Relaxed point defects in HgGeK2S4 (I-42m)

Each is one defect in a periodic cell, named by the atoms that it adds and removes. Nearby atoms may have rearranged, and its site needn't be the most stable one. Unless it was free, the lattice is the bulk crystal's, which may come from another functional.

One S vacancy (Ge6Hg6K12S23, charge +2), loosely relaxed in r2SCAN:
47
Lattice="7.7261 -7.7261 0 3.8631 -3.8631 10.0224 -3.8631 -11.5892 3.3408" pbc="T T T"
S 6.418 -8.98 1.926
S 1.191 -6.509 1.955
Ge 0.019 -15.38 3.323
K 3.856 -15.3 3.286
K 0.119 -11.592 3.289
K 3.718 -7.708 3.347
Hg 3.898 -3.933 3.281
Hg 3.972 -11.572 3.373
Ge -0.052 -7.736 3.367
K 0.014 -3.987 3.352
Ge 7.285 -8.085 3.698
S 1.277 -16.659 4.675
S -1.224 -14.167 4.736
S 6.457 -14.27 4.821
S 1.181 -8.99 4.762
S 6.41 -6.488 4.782
S 2.623 -5.07 5.219
S 2.683 -12.758 5.284
S 5.181 -10.279 5.278
K 3.84 -15.388 6.676
K 7.749 -11.675 6.698
K 0.099 -11.607 6.677
Ge 3.907 -11.524 6.698
Hg 0.033 -7.797 6.738
K 3.827 -7.701 6.685
S 5.12 -20.556 8.008
S 5.119 -12.806 8.074
S 2.671 -10.324 8.117
S 1.254 -14.174 8.542
S 6.543 -8.893 8.564
S 6.526 -16.636 8.675
S 9.021 -14.128 8.687
Hg 11.14 -12.101 9.728
Ge 0.01 -15.397 9.929
K 3.897 -15.336 10.04
K 0.179 -11.541 10.036
K 7.533 -11.512 10.021
K 3.937 -7.933 10.016
Hg 4.14 -19.366 10.105
Ge 7.761 -15.373 10.079
Hg 3.861 -11.692 10.051
S 1.244 -16.66 11.331
S 6.504 -21.917 11.383
S 9.007 -16.637 11.434
S 6.521 -14.172 11.489
S 5.152 -17.996 11.948
S 2.574 -12.858 12.009

One S vacancy (Ge6Hg6K12S23, charge -2), relaxed in r2SCAN:
47
Lattice="7.7261 -7.7261 0 3.8631 -3.8631 10.0224 -3.8631 -11.5892 3.3408" pbc="T T T"
Ge 3.867 -3.871 0.079
S 1.213 -6.48 1.903
S 6.369 -9.033 2.222
K 3.836 -15.46 3.19
K 0.218 -11.651 3.175
Hg 4.147 -11.491 3.202
Ge -0.06 -7.754 3.217
K 3.832 -7.685 3.428
K 0.098 -3.836 3.427
Hg 3.88 -3.966 3.473
Hg -2.898 -10.954 3.879
S 1.155 -9.024 4.623
S 6.403 -14.304 4.657
S 1.282 -16.669 4.818
S -1.167 -14.196 4.846
S 8.903 -8.993 4.87
S 6.278 -6.526 5.022
S 2.595 -12.88 5.119
S 5.035 -10.376 5.278
S 2.551 -5.109 5.365
K 3.769 -15.621 6.633
K -0.182 -11.66 6.582
Ge 3.748 -11.676 6.585
Hg -0.007 -7.79 6.567
Ge 3.842 -19.125 6.725
Hg 7.608 -7.854 6.738
K 7.694 -11.467 6.772
K 3.877 -7.769 6.793
Ge 3.839 -3.861 6.811
S 5.031 -12.919 7.939
S 2.523 -10.457 8.001
S 5.114 -5.142 8.039
S 6.399 -16.729 8.512
S 8.885 -14.26 8.47
S 1.203 -14.213 8.659
S 6.428 -9.019 8.821
K 7.569 -19.397 9.918
K 3.751 -15.572 9.945
Ge 7.654 -15.484 9.897
Hg 3.971 -11.614 9.915
K 8.262 -11.655 10.121
K 3.809 -7.118 10.132
S 8.946 -16.724 11.239
S 6.469 -14.244 11.316
S 6.472 -21.912 11.452
S 2.63 -12.843 11.79
S 5.084 -18.148 11.982

One S vacancy (Ge6Hg6K12S23, charge +1, atomic moments summing to 0.7 μB), loosely relaxed in r2SCAN:
47
Lattice="7.7261 -7.7261 0 3.8631 -3.8631 10.0224 -3.8631 -11.5892 3.3408" pbc="T T T"
S 6.447 -8.995 1.862
S 1.198 -6.505 1.934
Ge 0.012 -15.386 3.346
K 3.859 -15.296 3.267
K 0.064 -11.575 3.279
Hg 3.957 -11.558 3.334
Ge -0.045 -7.733 3.348
K 3.752 -7.661 3.325
K 0.068 -3.975 3.332
Hg 3.905 -3.951 3.31
Ge 6.943 -8.489 3.999
S 1.286 -16.662 4.691
S 1.197 -8.997 4.725
S 6.463 -14.266 4.794
S -1.216 -14.172 4.773
S 8.959 -9.033 4.801
S 6.435 -6.515 4.833
S 2.681 -12.749 5.242
S 5.222 -10.234 5.215
S 2.647 -5.076 5.256
K 3.833 -15.468 6.67
K 0.018 -11.668 6.686
K 7.776 -11.587 6.688
Ge 3.895 -11.525 6.685
Hg 0.111 -7.765 6.711
K 3.938 -7.67 6.693
S 5.123 -12.811 8.049
S 2.659 -10.32 8.104
S 1.291 -14.176 8.532
S 6.509 -16.662 8.633
S 8.988 -14.148 8.627
S 6.532 -8.891 8.613
Hg 11.171 -11.915 9.813
Ge 0.046 -15.38 9.948
K 3.887 -15.406 10.014
Ge 7.737 -15.393 10.028
Hg 3.895 -11.681 10.024
K 0.161 -11.543 10
K 7.596 -11.54 10.017
K 3.905 -7.802 10.016
Hg 4.157 -19.264 10.094
S 6.536 -21.86 11.355
S 1.258 -16.62 11.361
S 8.99 -16.644 11.397
S 6.496 -14.191 11.445
S 5.141 -17.977 11.998
S 2.577 -12.839 11.981

One S vacancy (Ge6Hg6K12S23, charge -1, atomic moments summing to 0.7 μB), relaxed in r2SCAN:
47
Lattice="7.7261 -7.7261 0 3.8631 -3.8631 10.0224 -3.8631 -11.5892 3.3408" pbc="T T T"
S 1.203 -6.502 1.92
S 6.263 -9.187 2.185
K 3.817 -15.356 3.192
K 0.135 -11.634 3.194
Hg 4.116 -11.49 3.241
Ge -0.074 -7.764 3.262
Ge 7.589 -7.808 3.318
Ge -0.003 -15.431 3.382
K 3.781 -7.68 3.415
K 0.107 -3.927 3.418
Hg 3.905 -3.941 3.445
Hg -3.151 -10.959 3.92
S 6.412 -14.3 4.706
S 1.149 -9.034 4.656
S 1.272 -16.649 4.779
S -1.188 -14.192 4.825
S 8.949 -8.989 4.763
S 6.411 -6.532 4.831
S 2.604 -12.845 5.171
S 5.058 -10.366 5.305
S 2.599 -5.104 5.364
K 3.796 -15.536 6.609
K -0.046 -11.679 6.604
Ge 3.777 -11.644 6.634
Hg 0.028 -7.787 6.613
Hg 7.685 -7.827 6.7
K 7.698 -11.535 6.754
K 3.913 -7.735 6.762
S 5.044 -12.901 7.994
S 2.565 -10.411 8.053
S 6.414 -16.731 8.541
S 8.901 -14.244 8.51
S 1.218 -14.211 8.65
S 6.453 -8.984 8.734
K 3.79 -15.517 9.947
Ge 7.658 -15.474 9.925
K -0.075 -11.639 9.933
Hg 3.969 -11.606 9.956
Ge -0.01 -15.429 10.15
K 8.12 -11.627 10.091
K 3.828 -7.302 10.083
S 8.942 -16.712 11.28
S 6.465 -14.242 11.348
S 6.468 -21.889 11.446
S 1.264 -16.683 11.42
S 5.068 -18.101 11.942
S 2.589 -12.845 11.857

One K vacancy (Ge6Hg6K11S24, charge -1), relaxed in r2SCAN:
47
Lattice="7.7261 -7.7261 0 3.8631 -3.8631 10.0224 -3.8631 -11.5892 3.3408" pbc="T T T"
S 5.077 -5.123 1.345
S 6.487 -8.965 1.912
S 1.253 -6.487 1.916
Hg 3.895 -11.836 3.349
Hg -3.788 -11.455 3.335
K 3.87 -7.793 3.314
Ge 7.722 -7.764 3.33
Ge 0.006 -7.7 3.333
K 0.03 -3.869 3.299
K 0.004 -11.584 3.364
S 6.527 -14.19 4.748
S 1.239 -8.949 4.723
S -1.225 -14.225 4.781
S 8.908 -9.01 4.759
S 2.601 -5.13 5.249
S 5.201 -18.184 5.302
S 2.507 -12.679 5.301
S 5.085 -10.323 5.253
K 3.862 -15.439 6.025
K 7.67 -11.614 6.64
Hg 0.118 -15.535 6.689
Ge 3.83 -11.497 6.678
Hg 0.002 -7.774 6.687
K 3.884 -7.713 6.656
Ge 3.794 -3.881 6.676
K -0.003 -11.584 6.938
S 2.659 -18.045 8.033
S 5.036 -12.865 7.987
S 10.249 -10.469 8.121
S 2.68 -10.291 8.161
S 8.955 -14.164 8.592
S 6.462 -8.948 8.603
S 6.56 -16.729 8.664
S 1.132 -14.151 8.662
K 3.85 -15.458 9.829
Hg 3.912 -19.28 10.02
Ge 7.747 -15.396 10.021
Hg 3.9 -11.726 10.028
K 7.684 -11.597 9.999
Ge 7.697 -7.71 10.015
K 3.897 -7.629 9.984
K 7.718 -19.318 10.662
S 1.239 -16.67 11.37
S 9.06 -16.58 11.399
S 6.476 -14.23 11.427
S 5.058 -18.037 11.969
S 2.636 -12.835 11.985

One Hg vacancy (Ge6Hg5K12S24, charge -2), loosely relaxed in r2SCAN:
47
Lattice="7.7261 -7.7261 0 3.8631 -3.8631 10.0224 -3.8631 -11.5892 3.3408" pbc="T T T"
S 5.073 -5.085 1.483
S 2.623 -2.636 1.555
S 1.259 -6.453 1.939
S 6.447 -8.986 2.145
Hg 3.863 -11.735 3.24
Ge -0.058 -7.742 3.225
K 3.893 -16.038 3.369
Ge -0.028 -15.415 3.445
K -0.648 -11.555 3.362
K 7.736 -11.591 3.367
K 3.855 -7.737 3.379
Hg 3.892 -3.959 3.471
S 1.157 -9.051 4.583
S 6.416 -14.286 4.652
S 6.497 -6.497 4.874
S 2.6 -12.842 5.192
S 5.063 -10.368 5.213
S 2.578 -5.125 5.317
S 5.158 -18.003 5.521
Ge 3.819 -11.592 6.597
Hg -0.089 -7.953 6.559
Ge 3.851 -19.292 6.731
K 3.753 -15.458 6.711
K 0.001 -11.715 6.697
K 7.696 -11.527 6.685
K 3.938 -7.749 6.705
Ge 3.841 -3.845 6.751
S 5.085 -12.838 7.973
S 2.621 -10.369 8.035
S 5.092 -20.542 8.176
S 8.934 -14.213 8.396
S 6.489 -16.663 8.627
S 1.235 -14.191 8.632
S 6.46 -8.942 8.748
Ge 7.773 -15.36 9.924
Hg 4.162 -11.426 9.913
K 8.322 -11.612 10.033
K 0.036 -11.54 10.04
K 3.839 -7.071 10.03
Hg 3.939 -19.337 10.125
K 3.892 -15.432 10.056
S 6.441 -21.867 11.317
S 1.281 -16.711 11.278
S 9.07 -16.584 11.28
S 6.586 -14.125 11.352
S 2.643 -12.772 11.755
S 5.094 -18.03 12.098

One Hg vacancy (Ge6Hg5K12S24, charge -1, atomic moments summing to 0.6 μB), relaxed in r2SCAN:
47
Lattice="7.7261 -7.7261 0 3.8631 -3.8631 10.0224 -3.8631 -11.5892 3.3408" pbc="T T T"
S 5.08 -5.091 1.473
S 2.615 -2.63 1.544
S 1.253 -6.458 1.936
S 6.495 -8.937 2.139
Hg 3.857 -11.744 3.238
Ge -0.062 -7.745 3.231
K 3.883 -15.937 3.357
Ge -0.027 -15.415 3.446
K -0.558 -11.563 3.355
K 3.831 -7.735 3.374
Hg 3.876 -3.966 3.435
K 0.01 -3.885 3.365
S 1.152 -9.049 4.597
S 6.416 -14.291 4.666
S 6.486 -6.492 4.922
S 2.606 -12.833 5.188
S 5.078 -10.353 5.202
S 2.578 -5.127 5.299
S 5.121 -18.036 5.517
Ge 3.833 -11.583 6.59
Hg -0.093 -7.952 6.57
K 3.741 -15.443 6.707
K 0.015 -11.724 6.693
K 7.684 -11.563 6.679
K 3.903 -7.762 6.699
Ge 3.858 -19.289 6.824
S 5.081 -12.837 7.974
S 2.622 -10.37 8.028
S 5.107 -20.555 8.217
S 8.937 -14.208 8.397
S 6.476 -16.669 8.63
S 1.233 -14.193 8.6
S 6.461 -8.941 8.748
Ge 7.777 -15.362 9.919
Hg 4.153 -11.427 9.914
Ge -0.018 -15.432 10.028
K 8.229 -11.604 10.02
K 0.075 -11.533 10.034
K 3.846 -7.164 10.015
K 3.904 -15.381 10.053
Hg 3.959 -19.344 10.164
S 6.468 -21.898 11.324
S 1.259 -16.689 11.282
S 9.071 -16.582 11.281
S 6.594 -14.125 11.35
S 2.635 -12.783 11.77
S 5.096 -18.023 12.102

One Ge vacancy (Ge5Hg6K12S24, charge -4), loosely relaxed in r2SCAN:
47
Lattice="7.7261 -7.7261 0 3.8631 -3.8631 10.0224 -3.8631 -11.5892 3.3408" pbc="T T T"
Hg 7.688 -7.761 1.454
S 5.071 -5.082 1.552
S 2.656 -2.663 1.594
S 6.046 -9.408 1.722
S 1.23 -6.481 1.862
Hg 3.834 -11.756 3.22
Ge -0.021 -7.706 3.23
K -0.239 -11.604 3.348
K 3.889 -7.689 3.312
K 0.074 -3.838 3.326
K 3.849 -15.666 3.358
Ge -0.01 -15.438 3.422
S 1.255 -8.97 4.583
S 6.51 -14.19 4.655
S 5.466 -17.713 5.075
S 5.094 -10.328 5.103
S 2.645 -12.789 5.283
S 2.603 -5.097 5.549
Hg 0.315 -7.59 6.529
Ge 3.914 -11.498 6.594
K 3.95 -15.455 6.687
K -0.001 -11.546 6.699
K 7.791 -11.08 6.739
K 4.365 -7.645 6.739
Hg 0.099 -15.48 6.946
Ge 3.835 -3.852 7.032
S 5.211 -12.729 7.943
Hg 3.874 -19.281 8.023
S 2.722 -10.252 8.005
S 5.501 -20.922 8.093
S 2.243 -17.663 8.082
S 5.061 -5.103 8.342
S 10.321 -10.362 8.374
S 6.453 -16.703 8.47
S 8.916 -14.238 8.569
S 6.454 -8.985 8.828
S 1.237 -14.186 8.908
Ge 7.633 -15.513 9.915
Hg 3.848 -11.752 9.91
K 7.832 -11.601 10.031
K 3.851 -7.605 10.033
K 7.193 -19.378 10.127
K 3.782 -15.971 10.121
S 8.865 -16.815 11.269
S 6.369 -14.328 11.331
S 2.616 -12.801 11.829
S 5.156 -18.006 12.229

One Ge vacancy (Ge5Hg6K12S24, charge -3, atomic moments summing to 0.7 μB), loosely relaxed in r2SCAN:
47
Lattice="7.7261 -7.7261 0 3.8631 -3.8631 10.0224 -3.8631 -11.5892 3.3408" pbc="T T T"
S 5.086 -5.103 1.47
S 2.63 -2.648 1.496
Hg 7.7 -7.75 1.66
S 6.067 -9.386 1.769
S 1.249 -6.458 1.901
K 3.86 -15.679 3.346
Hg 3.76 -11.824 3.261
K -0.246 -11.595 3.337
Ge -0.016 -7.7 3.26
K 3.924 -7.697 3.338
K 0.041 -3.808 3.344
S 1.26 -8.964 4.607
S 6.503 -14.189 4.679
S 5.47 -17.704 5.148
S 5.071 -10.358 5.168
S 2.611 -12.822 5.31
S 2.595 -5.106 5.355
Ge 3.88 -11.534 6.637
Hg 0.221 -7.653 6.57
K 3.901 -15.488 6.701
K -0.039 -11.571 6.707
K 7.733 -11.325 6.731
K 4.085 -7.747 6.736
Hg 0.066 -15.458 6.77
Ge 3.839 -3.845 6.762
S 5.155 -12.79 7.991
S 2.659 -10.314 8.058
S 5.083 -5.096 8.077
S 10.381 -10.398 8.189
S 5.48 -20.917 8.273
S 2.236 -17.666 8.338
Hg 3.865 -19.281 8.373
S 6.479 -16.681 8.527
S 8.945 -14.223 8.552
S 1.247 -14.171 8.704
S 6.463 -8.984 8.741
Ge 7.686 -15.469 9.954
Hg 3.937 -11.651 9.964
K 7.842 -11.595 10.028
K 3.862 -7.611 10.034
K 7.465 -19.327 10.094
K 3.875 -15.656 10.089
S 8.916 -16.761 11.315
S 6.436 -14.272 11.373
S 2.634 -12.792 11.839
S 5.154 -18.013 12.138
Ge 3.857 -19.304 13.352

One interstitial K atom (Ge6Hg6K13S24, charge +1), loosely relaxed in r2SCAN:
49
Lattice="7.7261 -7.7261 0 3.8631 -3.8631 10.0224 -3.8631 -11.5892 3.3408" pbc="T T T"
S 1.405 -6.512 1.84
S 6.564 -8.926 1.979
Hg 2.547 -12.158 3.065
Ge 0.103 -7.661 3.241
K 4.002 -15.464 3.267
K 5.527 -11.471 3.316
K -0.515 -11.437 3.326
K 0.901 -3.853 3.311
Ge 0.147 -15.28 3.429
K 3.945 -7.711 3.433
S 1.265 -8.994 4.624
S 1.419 -16.613 4.717
S 6.676 -14.091 4.653
S -0.998 -14.072 4.847
S 5.105 -17.99 5.24
S 2.823 -5.056 5.262
S 2.88 -12.754 5.377
S 5.278 -9.896 5.662
K 4.183 -15.327 6.642
K 0.124 -11.563 6.634
Hg 7.328 -7.97 6.593
Hg 0.146 -7.787 6.595
Ge 3.933 -19.205 6.683
K 7.835 -11.659 6.655
Ge 4.043 -11.324 6.748
Hg 0.65 -15.505 6.787
K 3.676 -7.58 6.809
S 5.122 -20.452 8.087
S 2.711 -17.959 8.083
S 5.218 -12.704 8.066
S 2.633 -10.299 8.121
S 6.46 -16.644 8.444
S 8.966 -14.165 8.568
S 1.342 -14.095 8.728
S 6.624 -8.834 8.77
K 7.445 -19.333 9.912
Ge 7.805 -15.564 9.873
K 3.944 -15.455 10.008
Hg 3.855 -11.611 9.966
K 7.741 -11.564 10.038
Hg 11.488 -11.6 10.026
K 3.923 -7.697 10.045
Ge 0.07 -15.393 10.061
S 9.005 -16.979 11.005
S 6.499 -21.921 11.445
S 6.658 -14.294 11.378
S 1.265 -16.654 11.454
S 5.159 -17.952 11.94
S 2.66 -12.726 11.896

One interstitial Hg atom (Ge6Hg7K12S24, charge +2), loosely relaxed in r2SCAN:
49
Lattice="7.7261 -7.7261 0 3.8631 -3.8631 10.0224 -3.8631 -11.5892 3.3408" pbc="T T T"
Hg 0.425 -1.475 0.233
S 2.449 -2.712 1.411
S 6.444 -9 1.98
S 1.157 -6.615 2.042
Hg 4.342 -17.908 3.157
K 3.698 -14.818 3.39
K 7.674 -11.654 3.4
K 0.143 -11.62 3.402
Hg 3.884 -11.349 3.428
K 3.771 -7.797 3.412
Ge 7.644 -7.742 3.397
Ge -0.118 -7.794 3.486
Hg 4.207 -4.239 3.494
S 1.217 -16.582 4.682
S 8.919 -9.006 4.724
S 6.401 -6.523 4.743
S 1.182 -9.028 4.81
S 6.461 -14.265 4.895
S 2.554 -12.791 5.319
S 2.584 -5.111 5.315
S 5.18 -18.102 5.435
S 5.098 -10.354 5.403
K 3.91 -15.503 6.689
K 7.69 -11.731 6.738
Ge 3.803 -11.631 6.738
Hg 7.802 -7.928 6.69
Ge 3.819 -3.869 6.688
K 0.006 -11.733 6.782
Hg 0.089 -7.899 6.814
K 3.805 -7.791 6.765
S 5.097 -12.95 8.045
S 5.154 -5.154 7.977
S 2.604 -10.508 8.205
S 6.457 -9.078 8.621
S 6.478 -16.701 8.727
S 1.245 -14.255 8.671
S 9.04 -14.274 8.708
K 3.885 -15.483 10.039
Hg 4.365 -11.735 10.047
Ge 7.572 -7.705 9.979
Ge 7.709 -15.428 10.099
K 0.122 -11.559 10.068
K 7.985 -11.601 10.063
K 3.75 -8.41 10.061
S 6.484 -21.912 11.44
S 6.474 -14.143 11.47
S 8.884 -16.635 11.557
S 4.918 -18.054 11.909
S 2.52 -12.847 12.04

One interstitial Hg atom (Ge6Hg7K12S24, charge +1, atomic moments summing to 0.7 μB), loosely relaxed in r2SCAN:
49
Lattice="7.7261 -7.7261 0 3.8631 -3.8631 10.0224 -3.8631 -11.5892 3.3408" pbc="T T T"
S 2.463 -2.67 1.405
S 1.228 -6.554 2.026
S 6.504 -9.007 2.07
Hg 4.419 -17.947 3.136
K 3.739 -14.869 3.393
K 0.074 -11.583 3.434
K 7.73 -11.626 3.398
Hg 3.88 -11.367 3.421
K 3.824 -7.804 3.385
Ge -0.055 -7.73 3.456
Hg 4.135 -4.253 3.458
S 1.255 -16.566 4.682
S 1.203 -9.002 4.789
S 8.932 -9.033 4.831
S 6.402 -6.563 4.804
S 6.478 -14.247 4.875
S 2.548 -5.154 5.235
S 2.56 -12.796 5.302
S 5.087 -10.362 5.406
S 5.276 -18.008 5.678
K 3.823 -15.492 6.729
K 7.668 -11.734 6.714
Ge 3.795 -11.635 6.743
Hg 7.72 -7.896 6.726
K 3.717 -7.833 6.714
Ge 3.766 -3.903 6.65
Ge 3.88 -19.309 6.799
K 0.002 -11.84 6.808
Hg 0.005 -7.951 6.793
S 10.242 -10.329 7.92
S 5.08 -5.278 7.866
S 5.089 -12.947 8.049
S 2.583 -10.505 8.198
S 1.238 -14.295 8.649
S 9.034 -14.291 8.683
S 6.47 -9.081 8.675
S 6.469 -16.69 8.75
K 8.115 -11.593 10.049
K 3.763 -8.352 10.041
Ge 7.593 -7.684 10.001
K 3.842 -15.522 10.07
Ge 7.721 -15.418 10.099
Hg 4.298 -11.763 10.073
K 0.074 -11.592 10.067
Hg 4.261 -5.226 10.218
S 8.895 -16.641 11.549
S 6.489 -14.128 11.47
S 4.937 -18.028 11.938
S 2.592 -12.769 11.987

S in place of one K atom (Ge6Hg6K11S25, charge +1), loosely relaxed in r2SCAN:
48
Lattice="7.7261 -7.7261 0 3.8631 -3.8631 10.0224 -3.8631 -11.5892 3.3408" pbc="T T T"
S 2.968 -3.02 1.313
S 6.442 -9.031 1.876
S 0.823 -6.626 2.071
S -2.267 -8.663 2.517
S 3.83 -15.353 3.306
Ge 7.7 -7.834 3.286
Hg 3.82 -11.963 3.353
K -0.065 -11.735 3.365
K 7.523 -11.594 3.352
K 3.638 -8.041 3.393
Ge -0.478 -7.645 3.613
S 2.256 -16.438 4.158
S 6.427 -6.556 4.619
S 8.958 -9.079 4.657
S 0.877 -9.038 4.689
S 6.462 -13.98 5.089
S 5.06 -10.313 5.222
S 2.705 -5.167 5.221
S 5.132 -18.23 5.285
S 2.49 -12.707 5.354
K 4.008 -15.426 6.533
Hg 7.638 -7.726 6.527
K 7.784 -11.54 6.649
Ge 3.82 -11.459 6.655
K 3.971 -7.714 6.679
Ge 3.898 -3.96 6.685
Hg -0.077 -15.091 6.842
K -0.008 -11.4 6.839
Hg 0.216 -7.727 6.78
S 5.071 -12.767 8.026
S 10.377 -10.51 8.074
S 2.679 -10.244 8.141
S 6.498 -16.655 8.62
S 6.765 -9.096 8.619
S 1.268 -14.176 8.716
S 9.02 -14.205 8.679
K 3.878 -15.49 9.869
Hg 4.263 -11.446 9.934
K 3.969 -7.706 10.02
K 7.575 -19.28 10.142
Ge 7.675 -15.396 10.051
K 7.946 -11.66 10.052
S 1.341 -16.744 11.393
S 8.976 -16.621 11.393
S 6.405 -14.202 11.434
S 5.075 -17.917 11.636
Ge 4.286 -19.353 13.082
Hg 0.07 -15.52 13.345

S in place of one K atom (Ge6Hg6K11S25, charge -1), loosely relaxed in r2SCAN:
48
Lattice="7.7261 -7.7261 0 3.8631 -3.8631 10.0224 -3.8631 -11.5892 3.3408" pbc="T T T"
Ge 3.759 -3.994 0.185
S 4.929 -5.354 1.486
S 2.64 -2.651 1.54
S 6.432 -8.929 1.925
S 1.248 -6.53 1.998
S 3.191 -14.999 2.935
Hg 3.885 -18.166 3.298
Hg 4.008 -12.363 3.299
K 0.011 -11.634 3.299
K 7.713 -11.545 3.293
Ge 7.645 -7.75 3.286
K 3.839 -8.086 3.397
Ge -0.037 -7.763 3.356
Hg 3.966 -4.11 3.45
S 6.466 -14.203 4.742
S 8.942 -8.965 4.682
S 1.145 -9.009 4.772
S 5.157 -18.046 5.321
S 2.582 -12.488 5.315
S 2.582 -5.164 5.333
S 5.242 -10.219 5.439
K 3.666 -15.334 6.094
Hg 7.419 -8.165 6.569
Hg 7.448 -15.556 6.684
K 7.694 -11.779 6.664
Ge 3.925 -11.398 6.739
K 3.695 -7.721 6.714
Ge 3.933 -3.982 6.692
K 0.01 -11.588 6.8
S 5.06 -12.865 8.025
S 10.305 -10.453 7.988
S 2.645 -18.077 8.081
S 2.681 -10.295 8.229
S 8.889 -14.148 8.521
S 1.204 -14.24 8.592
S 6.585 -16.799 8.696
S 6.362 -8.935 8.686
K 3.907 -15.484 9.769
Ge 7.776 -15.384 10.006
K 7.657 -11.708 10.04
K 3.891 -7.154 9.971
Hg 4.021 -11.687 10.063
K 0.256 -11.62 10.172
S 1.41 -16.735 11.292
S 9.255 -16.499 11.283
S 6.453 -14.338 11.409
S 2.647 -12.887 11.956
S 5.24 -18.342 12.212

S in place of one K atom (Ge6Hg6K11S25, charge -3), loosely relaxed in r2SCAN:
48
Lattice="7.7261 -7.7261 0 3.8631 -3.8631 10.0224 -3.8631 -11.5892 3.3408" pbc="T T T"
Ge 3.756 -3.797 0.062
S 4.869 -5.153 1.465
S 6.526 -8.912 1.893
S 1.241 -6.458 1.998
S 3.391 -15.469 3.207
Hg 4.306 -17.759 3.332
Hg 4.201 -13.155 3.32
K 7.58 -11.504 3.332
K 3.882 -8.19 3.339
Ge 7.714 -7.795 3.326
Ge -0.052 -7.704 3.334
K -0.016 -11.563 3.365
Hg 3.634 -4.229 3.404
S 6.466 -6.491 4.649
S 1.172 -8.971 4.722
S 6.551 -14.173 4.801
S 8.884 -9.003 4.831
S -1.248 -14.149 4.885
S 2.602 -12.541 5.226
S 5.244 -10.205 5.418
S 2.489 -5.207 5.378
S 5.369 -18.163 5.537
K 3.638 -15.425 6.245
Ge 3.902 -11.425 6.63
K 7.712 -11.572 6.725
Hg -0.02 -7.992 6.723
K 3.812 -7.746 6.706
Hg 7.514 -7.738 6.698
Ge 3.903 -4 6.698
K 0.067 -11.846 6.901
S 5.062 -12.851 7.961
S 10.391 -10.54 8.094
S 2.66 -10.34 8.149
S 8.919 -14.161 8.482
S 1.138 -14.286 8.58
S 6.546 -16.745 8.716
S 6.379 -8.975 8.744
K 3.86 -15.422 9.808
K 3.927 -7.127 9.948
Ge 7.733 -15.313 10.016
K 7.968 -11.606 10.019
Hg 4.23 -11.543 9.974
K 7.814 -19.334 10.298
S 1.41 -16.781 11.222
S 9.233 -16.447 11.218
S 6.43 -14.13 11.282
S 4.743 -17.938 11.91
S 2.746 -12.85 11.877

S in place of one K atom (Ge6Hg6K11S25, charge -2, atomic moments summing to 0.6 μB), loosely relaxed in r2SCAN:
48
Lattice="7.7261 -7.7261 0 3.8631 -3.8631 10.0224 -3.8631 -11.5892 3.3408" pbc="T T T"
Ge 3.809 -3.939 0.082
S 4.904 -5.274 1.491
S 6.462 -8.946 1.932
S 1.222 -6.502 2.017
S 3.609 -15.244 3.191
Hg 3.98 -17.88 3.319
Hg 4 -12.589 3.33
K 0.016 -11.646 3.29
K 7.667 -11.546 3.313
Ge -0.089 -7.767 3.347
Ge 7.685 -7.796 3.305
K 3.849 -8.047 3.358
Hg 3.777 -4.056 3.416
S 1.166 -9.022 4.73
S -1.187 -14.199 4.831
S 6.503 -14.212 4.778
S 8.92 -8.998 4.757
S 2.531 -12.567 5.313
S 2.575 -5.195 5.344
S 5.232 -18.107 5.411
S 5.192 -10.257 5.376
K 3.683 -15.401 6.275
K 7.682 -11.664 6.667
Ge 3.879 -11.415 6.679
Hg -0.037 -7.947 6.697
Hg 7.595 -7.761 6.681
K 3.847 -7.738 6.707
Ge 3.936 -3.987 6.695
K -0.001 -11.686 6.856
S 2.64 -18.066 8.036
S 5.037 -12.855 7.991
S 10.307 -10.502 8.007
S 2.649 -10.302 8.176
S 8.907 -14.175 8.494
S 1.184 -14.236 8.604
S 6.548 -16.768 8.712
S 6.398 -8.983 8.682
K 3.899 -15.422 9.82
Ge 7.731 -15.342 10.012
K 7.859 -11.671 10.011
Hg 4.21 -11.545 10.007
K 3.911 -7.174 9.959
K 0.189 -11.605 10.256
S 1.42 -16.742 11.275
S 9.192 -16.477 11.28
S 6.432 -14.215 11.351
S 2.707 -12.914 11.912
S 5.061 -18.209 12.02

S in place of one Hg atom (Ge6Hg5K12S25, charge +2), loosely relaxed in r2SCAN:
48
Lattice="7.7261 -7.7261 0 3.8631 -3.8631 10.0224 -3.8631 -11.5892 3.3408" pbc="T T T"
S 5.097 -5.102 1.289
S 6.674 -8.889 1.507
S 2.649 -2.649 1.461
S 1.189 -6.575 1.99
K 3.787 -15.249 3.274
K 3.816 -7.78 3.316
S 3.698 -19.126 3.424
K 0.24 -11.626 3.379
Hg 3.988 -11.552 3.42
Ge -0.055 -7.792 3.407
K 0.081 -4.001 3.383
S 8.969 -8.97 4.538
S 6.464 -14.303 4.834
S 1.23 -9.001 4.795
S 5.054 -18.251 4.856
S 2.671 -12.821 5.306
S 2.687 -5.138 5.344
S 5.16 -10.328 5.364
Ge 3.87 -19.31 6.575
K 3.951 -15.441 6.629
Hg 7.956 -8.005 6.638
Ge 3.572 -3.584 6.637
Hg 0.179 -15.561 6.671
K 7.652 -11.849 6.679
K 0.111 -11.664 6.703
Ge 3.879 -11.586 6.735
K 3.841 -7.755 6.732
Hg 0.094 -7.829 6.773
S 2.632 -18.081 7.834
S 10.013 -10.036 7.781
S 5.064 -12.882 8.128
S 2.652 -10.375 8.157
S 6.432 -8.87 8.531
S 6.51 -16.664 8.702
S 1.265 -14.26 8.698
S 9.01 -14.175 8.677
S 4.697 -4.701 8.668
K 7.536 -11.516 9.947
K 0.178 -11.484 10.028
K 3.897 -15.452 10.068
Ge 7.758 -15.393 10.085
Hg 3.85 -11.735 10.095
K 3.898 -7.938 10.066
S 9.011 -16.622 11.48
S 6.544 -14.175 11.509
S 5.01 -18.029 11.855
S 2.558 -12.915 12.051
Ge 3.82 -19.265 13.312
